Relaxed surfaces of TeW3Cs8O16 (Pm)

Miller indices refer to the conventional cell with roughly a = 8.6 Å, b = 6.6 Å, c = 11.7 Å, beta = 90.0°. A slab's termination, or an adsorbate's site, needn't be the most stable one. Unless it was free, the lattice is the bulk crystal's, which may come from another functional.

A (013) slab (32 Cs, 64 O, 4 Te and 12 W atoms), relaxed in r2SCAN with the first 48 atoms held:
112
Lattice="8.5546 0 0 0.0014 23.0035 0 0 0 29.435" pbc="T T F"
Cs 8.523 1.116 12.637
Cs 4.337 12.613 12.629
Cs 1.46 9.021 13.04
O 4.406 8.989 12.984
W 6.183 8.997 12.999
O 6.778 10.677 12.975
Cs 5.731 16.683 13.029
Cs 2.833 20.516 13.027
Te 6.648 20.505 13.009
O 8.468 20.504 13.007
O 6.021 22.217 12.982
O 1.798 3.539 13.12
W 2.386 5.222 13.099
O 4.162 5.243 13.133
Cs 7.106 5.195 13.052
O 2.487 15.034 13.104
O 0.121 16.733 13.113
W 1.898 16.716 13.086
Cs 4.219 1.606 13.467
Cs 0.064 13.098 13.45
O 1.739 6.068 14.532
O 6.778 8.164 14.458
O 2.542 17.563 14.52
O 6.021 19.654 14.495
O 6.816 2.461 14.917
O 5.972 13.955 14.903
O 1.798 0.367 14.992
O 2.487 11.859 14.978
Cs 4.337 6.926 15.986
Cs 8.524 18.432 15.993
O 4.406 3.302 16.341
O 6.778 4.99 16.332
O 6.021 16.53 16.339
Cs 1.46 3.334 16.396
W 6.183 3.31 16.355
W 1.898 11.029 16.442
Cs 5.731 10.996 16.386
Cs 2.833 14.829 16.384
Te 6.648 14.818 16.365
O 8.468 14.817 16.364
Cs 7.107 22.511 16.408
O 2.487 9.347 16.461
O 0.121 11.046 16.47
O 1.8 20.856 16.476
W 2.387 22.539 16.455
O 4.164 22.559 16.489
Cs 0.064 7.41 16.807
Cs 4.22 18.922 16.824
O 2.432 0.116 8.319
O 1.864 11.59 8.299
O 5.675 2.43 8.408
O 7.148 13.975 8.44
Cs 1.638 14.392 9.178
Cs 2.671 2.893 9.33
O 4.525 15.108 9.267
O 8.363 3.602 9.383
Cs 8.484 6.767 9.433
Cs 4.37 18.239 9.426
Te 6.566 3.414 9.646
W 6.262 14.933 9.637
O 5.885 5.108 9.744
Cs 7.123 11.223 9.728
Cs 5.726 22.667 9.686
O 4.176 10.599 9.841
W 2.4 10.751 9.754
O 6.938 16.583 9.756
O 2.651 20.619 9.829
O 0.12 22.073 9.825
W 1.895 22.243 9.751
O 1.658 9.123 9.862
Cs 0.134 18.865 10.24
Cs 4.167 7.369 10.253
O 1.807 11.719 11.142
O 2.471 0.186 11.161
O 6.276 2.578 11.25
O 6.473 14.099 11.206
O 5.994 19.637 11.535
O 1.8 6.069 11.634
O 6.801 8.14 11.555
O 2.489 17.563 11.623
O 6.779 2.463 17.815
O 6.022 13.945 17.846
O 1.755 0.391 17.894
O 2.523 11.886 17.882
O 2.193 5.916 18.227
O 2.104 17.414 18.23
O 6.021 8.32 18.269
O 6.763 19.821 18.296
Cs 4.405 1.154 19.194
Cs 8.45 12.652 19.202
O 5.887 10.934 19.594
O 4.401 20.936 19.615
O 6.92 22.412 19.586
O 2.654 3.434 19.68
Cs 2.842 8.789 19.731
Te 6.625 9.263 19.726
O 8.443 9.418 19.651
O 1.63 14.937 19.691
Cs 1.448 20.306 19.726
W 6.177 20.783 19.691
W 1.97 5.081 19.795
W 2.302 16.588 19.805
Cs 0.094 1.773 20.024
Cs 4.173 13.278 20.031
O 0.231 4.901 20.153
Cs 5.89 5.569 20.222
O 4.035 16.418 20.194
Cs 6.92 17.134 20.259
O 2.845 6.037 21
O 1.405 17.552 20.991
O 6.721 19.938 21.14
O 5.982 8.388 21.175

A (010) slab (16 Cs, 32 O, 2 Te and 6 W atoms), relaxed in r2SCAN with the first 24 atoms held:
56
Lattice="8.5546 0 0 0.0014 11.6917 0 0 0 29.2325" pbc="T T F"
O 1.739 0.75 12.951
Cs 4.337 2.438 12.951
Cs 0.064 3.391 12.951
O 5.972 5.077 12.951
Cs 2.833 6.797 12.951
Te 6.648 6.776 12.951
O 8.468 6.774 12.951
Cs 7.107 10.723 12.951
W 2.387 10.777 12.951
O 4.164 10.817 12.951
O 6.021 7.623 14.439
O 1.8 9.94 14.411
O 6.778 1.752 14.794
O 2.487 4.077 14.794
O 4.406 0.901 16.253
W 6.183 0.918 16.253
Cs 1.46 0.965 16.253
O 0.121 4.948 16.253
W 1.898 4.916 16.253
Cs 5.731 4.851 16.253
O 2.542 6.582 16.253
Cs 8.524 8.292 16.253
Cs 4.22 9.256 16.253
O 6.817 10.94 16.253
O 7.206 1.664 8.403
O 2.921 4.209 8.38
Cs 1.735 1.438 9.325
Cs 6.003 4.436 9.315
O 4.602 0.692 9.394
O 0.319 5.197 9.362
W 6.364 0.767 9.673
W 2.078 5.098 9.654
O 2.721 6.759 9.829
Cs 0.035 8.276 9.818
Cs 4.29 9.299 9.845
O 6.993 10.79 9.826
O 6.674 1.628 11.208
O 2.37 4.212 11.18
O 6.074 7.645 11.45
O 1.837 9.919 11.483
O 6.74 1.774 17.72
O 2.452 4.055 17.718
O 6.133 7.488 17.997
O 1.902 10.065 18
O 1.572 0.906 19.374
Cs 4.271 2.407 19.358
Cs 8.554 3.424 19.356
O 5.811 4.915 19.426
W 2.216 10.934 19.531
Te 6.463 6.619 19.574
O 8.27 6.519 19.813
Cs 6.854 10.292 19.833
O 3.978 11.029 19.799
Cs 2.563 7.265 19.852
O 1.387 10.035 20.807
O 5.601 7.565 20.86

A (111) slab (24 Cs, 48 O, 3 Te and 9 W atoms), relaxed in r2SCAN with the first 32 atoms held:
84
Lattice="10.8069 0 0 4.0363 12.8067 0 0 0 30.6707" pbc="T T F"
Cs 11.503 5.41 12.782
Cs 2.888 1.61 12.936
Cs 7.208 3.717 12.962
Cs 13.428 12.731 13.113
O 6.351 0.557 13.373
Cs 10.313 9.765 13.722
O 8.912 6.773 13.751
O 6.149 7.687 13.841
O 9.54 2.924 14.579
W 7.555 7.215 14.819
O 12.797 7.413 14.771
O 13.746 10.205 14.762
W 5.924 0.703 15.098
Cs 6.029 10.777 15.121
O 0.641 0.814 15.249
O 1.503 3.58 15.195
O 5.412 2.384 15.416
O 8.603 12.421 15.483
W 10.947 2.496 15.578
Cs 4.086 5.213 15.559
Te 13.333 8.795 15.841
O 7.13 5.831 15.859
O 8.065 8.575 15.858
O 7.33 0.297 16.105
Cs 10.589 6.199 16.93
O 3.967 8.339 16.856
O 11.927 9.244 16.913
O 10.527 2.638 17.304
Cs 7.468 3.277 17.554
Cs 3.173 1.584 17.734
Cs 13.696 12.283 17.709
Cs 9.393 10.598 17.885
O 10.67 2.865 8.472
Cs 11.464 5.978 8.452
Cs 2.679 2.057 8.613
O 12.527 9.106 8.656
Cs 14.332 11.578 9.182
O 9.862 9.947 9.462
O 3.007 4.922 9.625
W 11.431 9.372 10.026
O 5.949 9.654 10.107
O 7.07 12.454 10.115
W 10.088 2.801 10.156
Cs 6.087 0.136 10.437
O 8.899 1.483 10.389
O 9.437 4.398 10.62
O 4.76 2.876 10.678
O 5.653 5.673 10.692
W 4.265 4.587 10.849
Cs 8.036 7.41 10.793
O 11.203 7.83 10.913
O 12.17 10.616 11.094
Te 6.597 11.013 11.132
O 11.517 2.472 11.163
Cs 3.853 8.275 12.093
O 7.967 10.506 12.217
O 5.187 11.548 12.166
O 3.598 4.792 12.488
O 6.498 11.195 18.197
O 4.834 4.45 18.452
O 2.163 5.571 18.491
Cs 6.251 7.714 18.568
O 5.354 0.781 19.517
W 3.497 4.979 19.506
O 8.697 5.383 19.529
O 9.663 8.187 19.695
W 5.837 11.415 19.838
Cs 12.908 8.555 19.888
O 1.29 0.316 19.99
O 4.461 10.317 20.019
O 11.446 11.628 20.057
Cs 10.791 3.053 20.24
O 7.979 1.731 20.3
W 6.777 0.424 20.523
O 2.994 3.573 20.494
O 4.148 6.283 20.522
Te 9.429 6.642 20.651
O 7.106 11.114 21.059
O 11.03 6.072 21.282
Cs 6.529 4.407 21.515
O 8.212 6.95 21.969
Cs 3.368 1.165 22.052
O 6.191 0.362 22.206
Cs 9.464 10.053 22.209

A (001) slab (8 Cs, 16 O, 1 Te and 3 W atoms), relaxed in r2SCAN with the first 11 atoms held:
28
Lattice="6.6036 0 0 0 8.5546 0 0 0 27.1183" pbc="T T F"
Cs 0 2.832 11.596
Te 0 6.646 11.575
O 0 8.467 11.573
O 1.488 6.019 12.422
O 5.115 6.019 12.422
Cs 3.302 8.523 13.091
Cs 3.302 4.219 14.055
O 1.46 1.798 14.739
O 5.144 1.798 14.739
Cs 0 7.106 15.522
W 0 2.386 15.576
Cs 0 0.191 8.341
O 1.838 2.385 8.926
O 4.766 2.385 8.926
W 3.302 1.77 9.721
O 3.302 8.536 9.7
Cs 3.302 5.501 9.786
O 0 6.035 9.856
O 3.302 2.405 11.395
O 0 4.166 15.608
O 3.302 6.684 15.715
Cs 3.302 1.236 17.312
O 0 1.794 17.254
O 3.302 4.272 17.425
W 3.302 6.06 17.394
O 1.837 6.68 18.183
O 4.766 6.68 18.183
Cs 0 4.471 18.763

A (11-1) slab (24 Cs, 48 O, 3 Te and 9 W atoms), relaxed in r2SCAN with the first 33 atoms held:
84
Lattice="10.8069 0 0 -4.034 12.8074 0 0 0 30.671" pbc="T T F"
Cs 6.822 5.245 12.783
Cs -1.792 9.045 12.937
Cs 2.519 6.925 12.962
Cs 4.73 10.763 13.115
O 1.64 10.114 13.303
Cs 5.625 0.888 13.719
O 1.47 2.989 13.835
O 4.239 3.885 13.757
O 4.85 7.748 14.565
O 9.087 0.512 14.795
O 8.149 3.253 14.795
W 2.877 3.447 14.82
Te 1.227 9.978 15.073
Cs -2.712 12.704 15.093
O 7.614 7.072 15.186
O 6.766 9.843 15.248
O 0.692 8.258 15.39
O -0.178 11.075 15.453
Cs -0.602 5.441 15.555
W 6.257 8.162 15.569
W 8.661 1.894 15.836
O 3.378 2.081 15.854
O 2.456 4.828 15.865
O 2.668 10.43 16.09
O -0.74 2.374 16.81
O 7.303 1.455 16.904
Cs 5.91 4.446 16.938
O 5.831 8.014 17.294
Cs 2.787 7.379 17.555
Cs -1.516 9.059 17.734
Cs 4.979 11.179 17.709
Cs 4.729 0.089 17.887
O -2.395 12.248 18.075
Cs 6.981 4.526 8.382
O 5.881 8.549 8.49
O 7.892 1.52 8.619
Cs -1.954 8.661 8.628
Cs 5.707 11.851 9.056
O 5.234 0.675 9.447
O -1.557 5.76 9.494
W 6.816 1.221 10.002
O 1.282 0.941 10.1
O 5.05 6.116 10.108
Te 5.402 7.91 10.134
O -1.582 11.044 10.195
Cs 1.41 10.486 10.421
O 1.062 5.028 10.645
Cs 3.393 3.198 10.741
O 0.072 7.783 10.747
W -0.372 6.052 10.8
O 3.978 8.859 10.765
O 6.617 2.742 10.93
O 3.529 12.752 11.022
W -2.103 12.467 11.148
O 6.846 8.179 11.221
Cs 9.986 2.354 12.108
O 3.249 0.288 12.163
O -3.446 11.953 12.201
O -1.097 5.725 12.395
O 0.164 6.201 18.443
Cs 1.558 2.958 18.546
O 8.296 5.096 18.491
W -1.174 5.689 19.504
O 0.689 9.864 19.493
O 4.043 5.271 19.577
O 5.05 2.498 19.75
Te -2.918 12.088 19.816
Cs 8.214 2.137 19.851
O 2.744 11.828 20.02
O 10.564 0.45 20.079
O 7.363 10.352 20.055
Cs 6.113 7.605 20.228
O 3.306 8.92 20.297
O -0.525 4.389 20.527
O -1.673 7.105 20.477
W 2.107 10.231 20.502
W 4.795 4.033 20.643
O -1.507 12.39 20.935
O 6.353 4.627 21.218
Cs 1.894 6.202 21.512
O 3.697 3.748 22.008
Cs -1.289 9.497 22.04
Cs 4.814 0.616 22.185
O 1.517 10.316 22.183
